Relaxed surfaces of Ga2Te5 (C2/m)

Miller indices refer to the conventional cell with roughly a = 16.5 Å, b = 4.2 Å, c = 9.7 Å, beta = 137.1°. A slab's termination, or an adsorbate's site, needn't be the most stable one. Unless it was free, the lattice is the bulk crystal's, which may come from another functional.

A (001) slab (4 Ga and 10 Te atoms), relaxed in r2SCAN+rVV10:
14
Lattice="4.1721 0 0 2.086 8.0794 0 0 0 24.9711" pbc="T T F"
Te 4.172 1.46 7.121
Te 2.086 5.414 7.53
Ga 4.172 3.831 8.097
Te 2.086 0.666 9.151
Ga 2.086 5.588 10.21
Te 4.172 4.001 10.78
Te 2.086 7.963 11.184
Te 2.086 2.126 13.787
Te 4.172 6.089 14.191
Ga 2.086 4.501 14.761
Te 4.172 1.344 15.82
Ga 4.172 6.259 16.874
Te 2.086 4.676 17.441
Te 2.086 0.55 17.85
